Relaxed surfaces of Na2NiC4O3N4H6 (P-1)

Miller indices refer to the conventional cell with roughly a = 7.4 Å, b = 8.9 Å, c = 15.1 Å, alpha = 89.1°, beta = 87.5°, gamma = 84.5°. A slab's termination, or an adsorbate's site, needn't be the most stable one. Unless it was free, the lattice is the bulk crystal's, which may come from another functional.

A (-112) slab (48 C, 72 H, 48 N, 24 Na, 12 Ni and 36 O atoms), relaxed in r2SCAN with the first 127 atoms held:
240
Lattice="12.051 0 0 -1.5809 18.5627 0 0 0 30.19" pbc="T T F"
N 0.846 5.259 11.848
H 9.294 4.946 11.907
O 9.768 5.795 11.853
N 7.027 12.384 11.861
O 3.037 12.857 11.875
Ni 3.248 17.588 11.929
Na 1.781 2.936 12.036
Ni 4.059 8.268 12.01
O 4.076 3.855 12.149
H 2.882 13.761 12.19
O 11.542 2.253 12.336
C 1.725 18.532 12.305
N 2.343 0.587 12.514
N 8.283 3.33 12.467
C 2.557 9.217 12.452
H 3.966 4.71 12.591
C 6.793 11.545 12.634
H 3.431 12.417 12.645
N 1.626 9.848 12.75
H 4.493 3.303 12.827
H 10.286 10.566 12.758
H -0.635 15.733 12.949
C 2.599 16.144 12.859
Na 0 0 12.963
H 11.105 2.83 12.976
C 7.871 2.419 13.066
H 5.977 15.26 13.098
H 0.185 7.996 13.167
N 8.844 8.715 13.175
H 7.039 6.146 13.281
C 3.677 7.018 13.292
H 6.505 13.853 13.334
N 8.127 17.976 13.411
C 7.913 9.346 13.474
N 2.187 15.233 13.458
C 8.746 0.031 13.62
O -1.072 16.309 13.59
H 7.588 4.801 13.735
O 6.394 14.708 13.777
Ni 6.412 10.294 13.916
Na 8.69 15.627 13.889
Ni 7.222 0.975 13.997
O -0.107 7.544 13.969
H 1.176 13.617 14.018
O 7.433 5.705 14.05
N 3.443 6.179 14.064
Na 9.722 6.632 14.126
O 0.702 12.768 14.073
N 9.624 13.303 14.077
Na 1.034 5.499 14.342
C 4.888 11.22 14.321
H -0.218 13.008 14.251
C 5.68 1.87 14.433
O 1.891 3.279 14.441
H -0.62 16.119 14.434
N 3.912 11.816 14.543
H -0.125 8.264 14.627
N 4.687 2.401 14.735
H 2.812 3.07 14.679
N 10.866 4.486 14.707
H 1.369 2.617 14.915
C 9.413 12.56 14.947
C 5.011 18.077 14.898
Na 1.708 10.822 15.095
C 6.055 9.085 15.243
H 3.628 0.465 15.275
C 10.456 3.567 15.292
H 2.185 0.011 15.511
N 0.31 0.681 15.455
N 4.601 17.158 15.483
N -0.496 9.829 15.647
H 3.541 13.38 15.563
O 1.525 18.366 15.749
C 11.368 1.212 15.757
H 4.037 5.525 15.756
Na 2.382 16.146 15.848
H 3.634 8.637 15.939
C 10.579 10.424 15.869
N 5.843 8.341 16.113
O 2.714 8.877 16.117
Na 5.746 15.012 16.064
N -0.027 15.466 16.126
O 8.034 15.939 16.14
Ni 9.826 2.107 16.193
H 2.24 8.027 16.172
O 3.523 14.1 16.221
Na 6.778 6.018 16.301
Ni 9.056 11.35 16.274
O 9.073 6.936 16.413
H 7.879 16.843 16.455
C 8.302 3.051 16.57
O 4.488 5.335 16.6
N 1.229 6.411 16.732
C 7.554 12.299 16.716
N 7.34 3.669 16.779
H 8.963 7.791 16.856
C -0.261 14.626 16.898
H 8.428 15.499 16.909
N 6.623 12.93 17.015
H 3.232 13.648 17.023
C 9.177 0.663 17.124
H 9.49 6.385 17.092
H 5.943 0.252 17.214
Na 4.997 3.082 17.227
H 4.051 5.911 17.241
C 0.817 5.501 17.331
H 5.182 11.078 17.432
N 1.79 11.796 17.44
H -1.077 18.341 17.363
H -0.015 9.227 17.545
C 8.674 10.1 17.556
H -0.549 16.935 17.599
N 2.654 2.494 17.676
C 0.859 12.427 17.738
N 7.184 18.315 17.723
O 5.506 0.828 17.854
C 1.692 3.113 17.885
H 0.534 7.883 18
O -0.66 17.79 18.041
Na 3.217 0.145 18.154
Ni -0.642 13.376 18.18
Ni 0.168 4.056 18.261
O 0.379 8.787 18.315
N 8.44 9.26 18.329
O 5.699 15.849 18.337
N 2.57 16.385 18.342
H 6.173 16.699 18.283
H 4.579 3.012 7.022
H 4.44 1.723 7.844
O 4.952 2.553 7.778
N 1.915 9.635 7.936
N 3.186 0.349 8.33
C 1.793 8.66 8.559
H 6.249 4.992 8.836
C 1.236 17.923 8.818
H 1.204 10.971 8.888
N 2.997 14.737 8.947
N 3.852 5.615 8.96
H 1.976 3.369 9.096
H 0.479 12.345 9.056
Na 5.297 14.966 9.083
H 2.415 1.89 9.233
C 2.961 6.312 9.237
H 5.68 11.887 9.242
C 2.09 15.424 9.196
O 5.861 12.833 9.398
O 1.083 11.741 9.496
O 6.766 4.64 9.572
Ni 0.606 16.405 9.648
O 2.285 2.718 9.733
Ni 1.461 7.273 9.721
Na 3.328 12.32 9.67
Na 4.577 3.493 9.918
N 4.708 10.342 9.936
Na 7.845 2.662 10.091
C -0.114 8.124 10.116
C -0.939 17.287 10.099
H 6.75 5.372 10.224
H 10.251 0.474 10.277
N 10.917 8.64 10.342
H 6.301 12.788 10.276
N 10.106 17.788 10.41
C -0.06 14.92 10.481
O 9.558 1.099 10.572
N 5.895 1.465 10.566
C 4.457 9.534 10.733
C 1.084 6.015 10.992
Na 8.853 7.711 11.019
N -0.5 13.982 11.013
C 5.472 0.509 11.074
H 9.08 16.041 11.067
N 5.727 16.099 11.121
H 9.192 0.641 11.343
N 6.604 6.85 11.314
H 10.618 10.229 11.313
H 7.629 15.582 11.298
O 8.555 15.311 11.43
C 4.768 16.675 11.455
C 5.603 7.388 11.577
H 10.856 2.07 11.67
Na 9.408 13.082 11.702
H 10.709 5.569 11.779
O 10.535 10.989 11.924
Na 0.7 11.89 11.855
O 4.914 10.641 18.253
H 6.178 0.97 18.546
Na 2.633 9.679 18.509
H 4.765 16.075 18.47
C 10.66 4.958 18.633
Na 6.073 8.516 18.589
C 9.844 14.239 18.583
O 6.942 6.314 18.718
N 9.654 5.512 18.815
N 8.829 14.773 18.795
H 7.88 6.067 18.866
H 4.812 11.397 18.868
C 11.541 2.552 19.027
N 3.926 7.509 19.037
H 8.089 2.169 19.074
H 6.436 5.61 19.147
Na 6.594 13.924 19.222
C 2.291 15.636 19.192
N 11.116 1.556 19.449
C 10.999 12.079 19.412
C 3.546 6.555 19.589
N 5.444 3.627 19.747
O 7.59 1.769 19.798
N 4.482 13.027 19.78
H 8.641 16.339 19.941
H 6.914 2.452 19.995
C 4.441 4.15 20.033
C 3.464 13.53 20.043
N 10.738 11.233 20.161
H 9.001 8.521 20.289
Na -1.17 18.177 20.258
Ni 2.896 5.066 20.433
O 2.677 0.33 20.463
Ni 1.892 14.381 20.453
Na -0.325 8.979 20.588
O 8.764 16.95 20.689
Na 9.485 0.579 20.79
O 1.981 9.752 20.808
H 2.522 1.18 20.925
C 1.442 6.101 20.853
H 9.46 9.802 20.941
C 0.373 15.32 20.925
N 0.593 6.857 21.089
O 9.417 8.846 21.096
H 1.497 18.306 21.111
C 2.14 3.599 21.245
N -0.538 15.996 21.187
H 9.437 16.488 21.217
H 2.334 9.049 21.362
H 1.887 10.538 21.395
C 1.571 13.004 21.629
N 1.637 2.651 21.699
H 0.12 1.568 22.081
O 11.546 0.819 22.205
N 1.456 12.045 22.275
H 11.714 0.518 23.103

A (-112) slab (80 C, 120 H, 80 N, 40 Na, 20 Ni and 60 O atoms), relaxed in r2SCAN with the first 129 atoms held:
400
Lattice="12.051 0 0 -1.5809 18.5627 0 0 0 38.7194" pbc="T T F"
N 5.843 8.341 16.113
O 2.714 8.877 16.117
N -0.027 15.466 16.126
O 8.034 15.939 16.14
Ni 9.826 2.107 16.193
H 2.24 8.027 16.172
O 3.523 14.1 16.221
Na 6.778 6.018 16.301
Ni 9.056 11.35 16.274
O 9.073 6.936 16.413
H 7.879 16.843 16.455
C 8.302 3.051 16.57
O 4.488 5.335 16.6
N 1.229 6.411 16.732
C 7.554 12.299 16.716
N 7.34 3.669 16.779
H 8.963 7.791 16.856
C -0.261 14.626 16.898
H 8.428 15.499 16.909
N 6.623 12.93 17.015
H 3.232 13.648 17.023
C 9.177 0.663 17.124
H 9.49 6.385 17.092
H 5.943 0.252 17.214
Na 4.997 3.082 17.227
H 4.051 5.911 17.241
C 0.817 5.501 17.331
H 5.182 11.078 17.432
N 1.79 11.796 17.44
H -1.077 18.341 17.363
H -0.015 9.227 17.545
C 8.674 10.1 17.556
H -0.549 16.935 17.599
N 2.654 2.494 17.676
C 0.859 12.427 17.738
N 7.184 18.315 17.723
O 5.506 0.828 17.854
C 1.692 3.113 17.885
H 0.534 7.883 18
O -0.66 17.79 18.041
Na 3.217 0.145 18.154
O 4.89 10.626 18.234
Ni -0.642 13.376 18.18
Ni 0.168 4.056 18.261
O 0.379 8.787 18.315
N 8.44 9.26 18.329
O 5.699 15.849 18.337
N 2.57 16.385 18.342
H 6.173 16.699 18.283
Na 2.668 9.714 18.391
H 4.779 16.089 18.515
Na 6.031 8.58 18.607
C 9.885 14.302 18.585
H 5.957 0.638 18.699
C 10.677 4.951 18.697
O 6.888 6.36 18.705
N 8.909 14.897 18.808
H 7.809 6.152 18.943
H 4.872 11.346 18.891
N 9.684 5.483 19
N 3.812 7.568 18.972
C 11.589 2.596 19.163
H 6.366 5.699 19.18
C 2.358 15.641 19.212
Na 6.705 13.904 19.36
H 8.625 3.546 19.54
C -0.999 12.166 19.508
C 3.402 6.649 19.557
N 11.179 1.677 19.748
N 5.307 3.762 19.72
H 7.182 3.093 19.776
H 8.538 16.462 19.828
N 4.501 12.91 19.912
O 8.103 2.885 20.014
C 4.314 4.294 20.022
H 9.034 8.607 20.021
Na 8.96 0.665 20.112
C 3.525 13.506 20.134
H 8.631 11.718 20.204
Na -1.308 18.094 20.328
O 2.561 0.458 20.404
H 7.237 11.109 20.436
N 10.84 11.423 20.378
O 7.711 11.958 20.382
N 4.97 18.547 20.39
Ni 2.772 5.189 20.458
Ni 2.002 14.432 20.539
O 8.52 17.182 20.486
Na -0.276 9.099 20.565
H 2.406 1.362 20.72
O 2.019 10.018 20.678
C 1.248 6.132 20.834
O 9.485 8.417 20.865
N 0.286 6.75 21.043
N 6.226 9.493 20.997
C 0.5 15.38 20.981
H 1.909 10.873 21.12
H 2.955 0.018 21.174
C 4.736 17.708 21.163
N -0.431 16.011 21.279
H 8.229 16.73 21.288
C 2.123 3.744 21.389
H 2.436 9.466 21.356
H 10.94 3.334 21.478
Na 9.994 6.163 21.492
H 9.048 8.993 21.506
H 5.501 2.86 21.628
C 5.814 8.582 21.595
H 10.179 14.16 21.696
N 6.787 14.878 21.705
H 4.982 12.309 21.81
C 1.62 13.181 21.821
H 6.028 1.454 21.864
N 7.651 5.576 21.941
N 1.711 2.834 21.987
C 5.856 15.509 22.003
O 10.503 3.91 22.119
C 6.689 6.194 22.15
O 5.918 2.309 22.306
H 5.531 10.965 22.264
Na 8.214 3.227 22.419
Ni 4.355 16.458 22.445
H 0.7 1.218 22.548
Ni 5.165 7.138 22.526
O 9.887 13.708 22.498
O 0.226 0.368 22.602
N 9.148 0.904 22.606
O 5.376 11.869 22.58
N 1.386 12.342 22.594
H 4.6 3.103 7.134
H 4.446 1.767 7.878
O 4.97 2.591 7.857
N 1.979 9.586 7.952
N 3.191 0.387 8.328
C 1.865 8.616 8.584
C 1.243 17.956 8.808
H 6.105 5.003 8.942
H 1.289 10.945 8.885
N 3.04 14.804 8.912
N 3.94 5.595 8.989
H 0.521 12.297 9.018
Na 5.339 15.063 9.046
H 1.955 3.376 9.139
C 2.118 15.471 9.165
H 2.398 1.898 9.26
C 3.039 6.278 9.267
H 5.72 12.016 9.341
O 1.139 11.721 9.478
O 5.915 12.961 9.489
O 6.727 4.659 9.6
Ni 0.624 16.429 9.624
Ni 1.531 7.229 9.744
Na 3.34 12.439 9.727
O 2.262 2.718 9.771
N 4.764 10.479 9.914
Na 4.565 3.449 10.03
Na 7.867 2.71 10.051
C -0.038 8.09 10.132
C -0.922 17.304 10.09
H 6.789 5.396 10.239
H 10.272 0.507 10.269
N 10.999 8.617 10.356
H 6.369 12.921 10.357
C -0.027 14.929 10.444
N 10.128 17.808 10.411
O 9.547 1.104 10.546
N 5.967 1.46 10.596
C 4.535 9.643 10.688
C 1.118 5.959 10.992
N -0.449 13.98 10.97
C 5.526 0.506 11.093
Na 9.013 7.595 11.104
N 5.756 16.101 11.133
H 9.093 16.093 11.106
H 10.608 10.252 11.191
H 9.15 0.607 11.275
N 6.717 6.939 11.283
H 7.654 15.599 11.337
C 5.71 7.48 11.513
O 8.586 15.344 11.456
C 4.791 16.668 11.463
Na 9.461 13.151 11.69
H 10.745 2.036 11.758
N 0.831 5.193 11.823
O 10.479 10.998 11.812
Na 0.658 11.87 11.844
H 10.854 5.42 11.871
O 9.912 5.658 11.912
Ni 4.15 8.339 11.925
N 7.136 12.432 11.946
O 2.907 12.861 11.93
Ni 3.27 17.586 11.919
Na 1.682 2.893 12.071
H 9.428 4.829 12.078
O 3.957 3.809 12.241
H 2.732 13.745 12.294
C 1.745 18.535 12.271
O 11.467 2.204 12.388
N 8.28 3.338 12.441
C 2.626 9.248 12.387
N 2.354 0.581 12.459
H 10.141 10.552 12.601
H 3.844 4.681 12.652
N 1.687 9.852 12.714
C 6.868 11.586 12.701
H 3.326 12.392 12.671
C 2.568 16.145 12.816
H 4.365 3.277 12.942
H -0.531 15.768 12.987
Na -1.512 18.518 13.008
C 7.878 2.449 13.079
H 11.092 2.791 13.06
H 0.226 7.986 13.118
C 3.753 7.053 13.175
N 8.871 8.724 13.23
H 5.925 15.269 13.163
H 7.041 6.243 13.277
N 8.121 17.994 13.301
H 6.519 13.882 13.367
N 2.119 15.246 13.406
C 7.951 9.369 13.536
C 8.753 0.043 13.586
O -1.045 16.289 13.616
H 7.543 4.863 13.686
O 6.41 14.738 13.808
N 3.49 6.218 13.944
O -0.078 7.552 13.925
Na 8.705 15.63 13.934
Ni 7.247 0.995 14.009
O 7.453 5.77 14.015
Ni 6.451 10.326 13.957
O 0.652 12.755 14.073
N 9.634 13.319 14.098
H 1.122 13.606 14.05
Na 9.777 6.628 14.21
C 4.906 11.237 14.316
C 5.695 1.87 14.447
Na 1.088 5.53 14.357
H -0.246 12.978 14.359
O 1.86 3.267 14.47
N 3.915 11.819 14.499
H -0.622 16.098 14.481
H -0.103 8.285 14.571
N 4.686 2.381 14.729
H 2.777 3.051 14.71
N 10.896 4.454 14.675
C 5.023 18.074 14.864
H 1.33 2.686 15.033
C 9.415 12.567 14.96
Na 1.721 10.808 15.122
H 3.609 0.482 15.28
C 10.468 3.555 15.279
C 6.063 9.101 15.26
N 0.283 0.644 15.439
N 4.602 17.132 15.401
H 2.174 0.003 15.521
N -0.509 9.825 15.592
H 3.55 13.378 15.567
O 1.52 18.357 15.73
C 11.353 1.191 15.751
H 4.048 5.537 15.756
C 10.573 10.417 15.848
Na 2.378 16.146 15.895
H 3.64 8.636 15.975
Na 5.741 15.007 16.114
Na 7.669 12.793 22.703
H 11.37 0.604 22.841
C 2.819 17.377 22.828
C 3.628 8.046 22.946
O -0.163 9.449 22.947
Na 11.025 11.674 22.939
H 10.942 3.711 22.972
N 1.838 17.972 23.023
N 2.642 8.601 23.227
H 0.755 9.261 23.21
N 8.807 10.607 23.18
H 9.859 14.433 23.155
C 4.521 5.666 23.397
H -0.684 8.798 23.439
C 8.926 0.162 23.476
Na -0.356 16.983 23.73
H 1.65 6.66 23.8
C 8.408 9.694 23.783
C 3.971 15.246 23.766
N 4.104 4.73 23.947
N 10.346 6.856 23.933
H 3.029 0.97 24.12
H 0.213 6.218 24.075
N 9.459 15.991 24.122
C 9.34 7.355 24.246
O 1.137 5.993 24.275
Na 1.884 3.745 24.442
H 1.957 11.736 24.36
C 8.487 16.578 24.38
Na 5.23 2.602 24.566
N 11.53 3.094 24.65
N 3.737 14.508 24.636
H 1.596 14.85 24.627
O 7.541 3.479 24.667
Ni 7.79 8.231 24.691
O 3.019 1.692 24.774
H 0.197 14.238 24.829
O 0.669 15.09 24.767
Ni 6.96 17.507 24.781
Na 4.732 12.172 24.85
O 6.986 13.115 24.932
H 7.412 4.374 25.019
C 6.261 9.169 25.058
O 2.447 11.54 25.178
N -0.76 12.627 25.245
C 5.432 18.426 25.188
N 5.295 9.781 25.266
C 11.28 2.26 25.427
H 7.937 3 25.414
H 6.833 13.972 25.359
N 6.064 0.474 25.472
H 2.733 1.243 25.581
C 7.135 6.769 25.602
H 7.382 12.579 25.642
H 10.656 6.003 25.813
H 4.056 6.47 25.79
Na 2.954 9.31 25.803
C 10.891 11.716 25.851
H 2.031 12.095 25.854
H 11.203 4.596 26.035
C 6.498 16.235 26.011
N -0.259 17.989 26
N 0.651 8.659 26.131
N 6.705 5.861 26.192
H 9.857 15.433 26.238
H 3.075 17.122 26.213
C 0.367 0.044 26.255
C -0.296 9.297 26.349
O 3.641 7.063 26.43
O 11.11 5.457 26.472
H 10.459 14.055 26.505
Ni 10.875 0.952 26.646
H 5.622 4.382 26.691
Na 1.327 6.388 26.728
Ni 10.233 10.245 26.722
N 6.162 15.388 26.733
O 5.13 3.547 26.812
H 4.198 3.795 26.924
N 2.158 4.081 26.897
O 10.339 14.928 26.906
O 2.801 16.715 27.045
C 9.297 1.775 27.068
H 4.348 7.257 27.072
C 8.658 11.112 27.108
Na 3.927 14.596 27.172
Na 0.498 15.85 27.152
N 8.281 2.294 27.307
N 7.636 11.628 27.32
O 4.837 12.389 27.263
C 9.545 8.724 27.447
H 5.773 12.154 27.414
H 6.128 8.591 27.612
N 1.784 13.621 27.593
H 2.714 17.491 27.635
Na 6.013 1.581 27.653
C 1.837 3.317 27.719
H 4.336 11.68 27.694
C 8.892 18.139 27.791
N 9.108 7.728 27.857
C 1.4 12.679 28.161
O 5.642 8.102 28.29
N 3.353 9.83 28.321
H 6.998 14.569 28.345
N 3.97 0.649 28.353
H 8.138 3.905 28.38
H 4.918 8.72 28.525
N 8.68 17.224 28.472
C 2.956 1.175 28.581
C 2.33 10.311 28.611
Na 10.433 5.787 28.658
H 7.607 13.233 28.771
Ni 1.387 2.045 28.949
O 0.648 6.49 29.008
Ni 0.763 11.191 29.01
O 8.299 4.554 29.086
O 7.478 14.142 29.069
Na 7.449 6.724 29.159
Na 9.566 15.122 29.182
C -0.135 2.98 29.406
C -0.705 12.209 29.434
O -0.183 15.904 29.44
H 0.466 7.313 29.507
H 8.986 4.112 29.615
H 0.994 5.86 29.647
N 10.998 3.643 29.678
N 10.487 12.95 29.683
C 0.022 9.715 29.815
H 0.199 15.249 30.031
H -0.299 16.722 29.981
C 1.014 0.662 30.101
N -0.471 8.761 30.267
O 9.445 6.92 30.626
H 10.082 7.668 30.568
N -0.719 18.27 30.744
H 9.591 6.551 31.501

A (102) slab (32 C, 48 H, 32 N, 16 Na, 8 Ni and 24 O atoms), relaxed in r2SCAN with the first 70 atoms held:
160
Lattice="8.8002 0 0 -1.5462 20.4473 0 0 0 27.4393" pbc="T T F"
C 5.585 8.086 11.402
C -0.12 13.661 11.439
H 8.182 1.712 11.451
H 1.883 10.719 11.693
N -0.165 3.703 12.017
C 7.506 3.99 12.08
H 2.76 18.157 12.107
H 1.545 2.708 12.248
Ni 5.746 4.484 12.237
N 3.248 14.229 12.167
N 5.887 8.694 12.349
C 2.136 14.522 12.346
O 3.668 17.873 12.283
C 4.012 5.036 12.442
O 2.241 2.071 12.486
O 5.758 11.957 12.549
N 2.923 5.415 12.588
Ni 0.386 15.009 12.57
N 5.258 0.721 12.738
H 0.12 8.161 12.712
O 0.139 7.19 12.809
C 7.444 15.531 12.761
N 0.235 10.056 12.897
N 6.346 15.899 12.882
Na 1.044 0.027 13.037
H 6.222 12.663 13.016
H 6.67 17.914 13.053
H 8.077 6.969 13.184
H 5.172 11.592 13.238
H 3.776 17.965 13.247
O 6.573 18.867 13.211
H 2.657 2.457 13.268
H 4.2 8.281 13.462
C 5.549 1.32 13.692
C 6.176 5.421 13.747
C 0.504 10.868 13.688
C 0.875 16.32 13.751
H 5.979 18.907 13.977
H 0.268 4.284 14.171
O 3.606 8.321 14.228
H 6.403 9.223 14.193
H 5.007 15.596 14.201
H 2.102 20.219 14.255
Na 1.881 6.714 14.402
H 3.509 9.273 14.386
H 3.957 14.525 14.423
N 1.144 17.131 14.542
N 3.833 11.289 14.557
O 1.239 19.998 14.63
N 6.467 6.02 14.702
C 2.735 11.656 14.679
H 1.259 19.027 14.727
N 0.002 1.325 14.851
Ni 0.993 12.179 14.87
O 4.421 15.231 14.89
C 7.713 1.705 14.998
O 0.684 4.67 14.953
C -0.757 12.666 15.093
N 4.292 18.494 15.091
Ni 5.979 2.257 15.202
H 1.38 4.032 15.191
O 6.511 9.315 15.156
H 7.419 9.03 15.332
N 6.931 12.959 15.272
C 4.219 2.75 15.36
N 3.09 3.037 15.422
H -0.504 16.469 15.746
H 3.543 5.029 15.988
C 1.499 13.527 16
C 4.594 19.102 16.038
H 0.395 12.112 6.259
O 0.612 12.448 7.131
H 0.041 13.245 7.267
N 4.209 5.642 7.472
N -0.807 14.666 7.896
H 2.445 13.091 7.95
C 4.574 6.204 8.421
C -0.479 15.583 8.534
H 3.889 19.976 8.725
O 2.753 13.171 8.863
H 2.765 14.139 9.019
H 5.865 14.32 9.006
H -0.651 8.799 9.216
Na 0.942 11.56 9.231
H 5.465 0.968 9.336
N 2.867 15.973 9.361
C 1.787 16.403 9.423
O 5.409 0.015 9.552
N 7.979 6.429 9.605
Ni 0.061 16.989 9.585
C 6.84 6.653 9.679
O -0.144 9.472 9.693
C 7.124 17.527 9.798
N 5.053 2.689 9.938
Ni 5.084 7.133 9.927
O 5.704 14.058 9.922
H 0.627 8.944 9.998
N 6.028 17.862 9.996
C 3.351 7.674 10.132
H 6.595 13.834 10.233
H 8.689 0.846 10.298
N 2.26 8.058 10.293
C 0.599 18.403 10.62
H 2.639 9.851 10.716
C 5.311 3.44 10.786
Na 4.097 12.54 10.754
N -0.475 12.746 10.811
O 2.477 10.792 10.931
Na 3.673 0.964 10.99
Na 1.021 5.92 11.02
Na 4.637 16.085 11.008
O 8.392 0.795 11.212
N 0.928 19.316 11.264
Na 7.27 10.501 11.404
Na 5.098 19.615 11.394
Na 5.081 7.573 16.046
Na 2.909 16.687 16.036
O 3.333 5.945 16.228
N 0.451 7.872 16.175
Na 1.904 0.82 16.419
Na 8.052 5.777 16.449
Na 5.542 11.103 16.431
O -1.099 16.395 16.509
N 1.854 14.442 16.628
C 6.414 3.3 16.653
Na 6.082 14.648 16.685
H -1.261 17.337 16.724
C 0.779 8.785 16.82
H 3.037 5.894 17.141
N -0.881 19.129 17.147
H 3.584 13.354 17.207
C 6.828 19.514 17.307
N 4.151 9.326 17.444
H 0.752 18.244 17.441
N 6.672 4.051 17.501
O 4.475 13.129 17.517
Ni 5.095 20.055 17.512
C 3.055 9.661 17.641
O 1.523 17.716 17.747
C 4.885 0.087 17.76
N 3.746 0.311 17.834
O 6.317 6.726 17.887
Ni 1.317 10.199 17.855
C -0.408 10.785 18.016
H 6.26 5.772 18.103
N 7.312 11.214 18.078
Na 0.436 15.628 18.208
H 2.03 18.389 18.224
H 4.314 12.868 18.433
H 7.414 13.049 18.421
O 7.426 14.017 18.576
H 6.29 7.212 18.714
C 1.858 11.605 18.906
C 7.151 0.537 19.019
N 2.186 12.521 19.543
H -1.066 14.097 19.489
N 7.516 1.098 19.967
H 1.338 13.943 20.173
O 0.767 14.739 20.309
H 0.984 15.076 21.181

A (1-10) slab (32 C, 48 H, 32 N, 16 Na, 8 Ni and 24 O atoms), relaxed in r2SCAN with the first 68 atoms held:
160
Lattice="12.051 0 0 0.4761 15.0498 0 0 0 26.561" pbc="T T F"
C 7.913 7.41 11.021
C 2.168 14.824 11.123
O 4.488 2.334 11.324
H 11.926 5.866 11.358
N 7.027 10.827 11.414
Na 6.778 3.066 11.464
C 6.793 9.698 11.575
Na 9.436 11.545 11.571
O 3.037 11.21 11.694
N 11.655 12.586 11.844
Ni 6.412 7.941 11.923
C 12.065 13.675 11.883
Ni 0.168 0.339 11.968
C 0.817 2.056 12.02
N 1.229 3.146 12.043
O 9.073 3.759 12.078
H 3.431 10.411 12.079
H 4.051 2.446 12.179
H 9.49 2.92 12.324
C 6.055 6.193 12.331
H 2.24 4.795 12.497
H 2.882 11.775 12.466
N 5.843 5.086 12.626
H 3.634 5.429 12.651
O 8.579 13.43 12.748
H 7.658 13.737 12.67
H 9.101 14.244 12.732
C 10.677 0.829 12.835
C 4.888 8.475 12.781
H 8.963 4.213 12.927
O 2.714 5.526 12.933
N 5.783 14.32 13.003
N 11.555 6.576 13.086
Na 1.708 7.708 13.194
N 3.912 8.839 13.302
N 9.684 1.096 13.385
O 0.702 9.89 13.454
H 6.505 11.203 13.461
O 6.888 1.986 13.64
C 10.579 6.941 13.606
C 4.79 14.587 13.553
H 6.366 1.172 13.656
H 7.809 1.679 13.718
H 11.833 9.987 13.737
N 9.624 10.329 13.761
H 0.534 3.64 13.921
H 1.176 10.621 13.891
C 9.413 9.223 14.057
H 5.977 12.495 14.064
H 11.416 12.97 14.209
H 12.037 5.005 14.309
O 6.394 11.657 14.31
N 2.187 12.27 14.345
Ni 2.772 0.027 14.42
C 2.599 13.359 14.368
C 3.402 1.741 14.505
N 3.812 2.829 14.544
Ni 9.056 7.474 14.465
O 0.379 4.206 14.693
Na 6.031 3.87 14.817
C 8.674 5.718 14.812
Na 8.69 12.349 14.923
N 8.44 4.588 14.973
H 3.541 9.55 15.029
O 10.979 13.082 15.063
C 1.248 0.591 15.265
Na 2.668 4.927 15.281
C 7.554 8.005 15.366
H 3.849 13.33 6.808
O 3.653 13.629 7.699
H 2.713 13.896 7.675
N 0.839 14.045 7.925
N 6.48 6.107 8.094
H 1.923 10.873 8.3
C 11.905 14.464 8.38
C 5.514 6.603 8.506
H 1.172 12.217 8.504
N 4.397 10.112 8.681
H 7.631 3.237 8.771
H 7.169 4.721 8.848
C 4.307 8.973 8.896
O 1.524 11.437 8.972
Ni 9.87 0.018 9.141
H 6.657 12.914 9.081
C 9.725 13.336 9.134
C 10.511 1.734 9.189
N 10.901 2.831 9.248
N 9.354 12.235 9.187
Ni 3.967 7.209 9.286
O 7.589 3.987 9.371
C 3.551 5.454 9.596
H 10.118 10.278 9.558
Na 3.804 12.235 9.601
Na 0.975 3.796 9.679
N 3.279 4.331 9.756
C 8.291 0.572 9.888
O 6.103 12.981 9.866
Na 9.68 4.868 10.034
H 0.231 6.562 10.082
C 2.464 7.786 10.149
H 10.089 8.922 10.306
O 10.49 9.805 10.319
N 7.283 0.922 10.355
O 11.943 5.711 10.396
Na 4.998 0.092 10.547
N 8.908 7.104 10.503
H 6.48 12.294 10.452
H 4.022 2.967 10.734
N 1.529 8.18 10.726
N 3.165 14.442 10.667
Na 0.716 10.472 10.958
Na 10.032 0.284 15.705
H 11.468 12.488 15.663
N 0.285 0.987 15.78
N 1.787 7.214 15.839
H 8.998 3.094 15.862
H 5.338 6.483 15.919
O 4.915 5.617 16.022
N 6.612 8.276 16
O 3.513 9.699 15.997
H 3.115 8.868 16.297
N 8.277 14.409 16.34
C 0.844 7.629 16.383
Na 5.781 10.576 16.365
O 9.368 2.412 16.462
Na 2.476 11.672 16.639
Na 11.649 3.23 16.747
C 7.251 14.813 16.716
H 5.267 5.231 16.834
N 12.223 11.094 16.838
C 11.901 9.984 16.978
O 7.976 11.489 17.029
H 8.725 2.378 17.179
Ni 11.394 8.239 17.245
N 4.592 12.619 17.308
C 4.985 13.716 17.341
Ni 5.171 0.383 17.356
C 5.831 2.101 17.365
N 6.244 3.191 17.355
O 1.923 4.038 17.366
H 8.05 12.363 17.432
C 10.946 6.483 17.552
H 8.528 10.885 17.552
N 10.695 5.361 17.734
H 2.259 3.222 17.786
H 7.293 4.662 17.993
C 3.602 1.029 18.061
H 1.707 4.63 18.091
H 8.687 5.33 18.087
C 9.894 8.837 18.106
O 7.746 5.472 18.289
Na 7.151 7.63 18.253
N 2.625 1.48 18.502
N 8.929 9.246 18.62
H 0.744 1.699 18.765
O 11.871 2.015 18.763
O 6.106 9.693 18.834
H 7.016 9.987 19.002
H 5.543 10.225 19.402
H 11.725 2.368 19.643
